Relaxed crystal structures

Zr2Ni17 (R-3m), relaxed in r2SCAN:
{"group": "R-3m", "cell": {"a": 8.081, "c": 11.826}, "sites": [["Zr", "6c", 0, 0, 0.3372], ["Ni", "6c", 0, 0, 0.1006], ["Ni", "9d", 0.5, 0, 0.5], ["Ni", "18f", 0.3023, 0, 0], ["Ni", "18h", 0.1647, 0.8353, 0.4875]]}

Zr2Ni17 (P63/mmc), relaxed in r2SCAN:
{"group": "P6_3/mmc", "cell": {"a": 8.096, "c": 7.85}, "sites": [["Zr", "2b", 0, 0, 0.25], ["Zr", "2d", "1/3", "2/3", 0.75], ["Ni", "4f", "1/3", "2/3", 0.099], ["Ni", "6g", 0.5, 0, 0], ["Ni", "12j", 0.3268, 0.9625, 0.25], ["Ni", "12k", 0.164, 0.328, 0.9775]]}
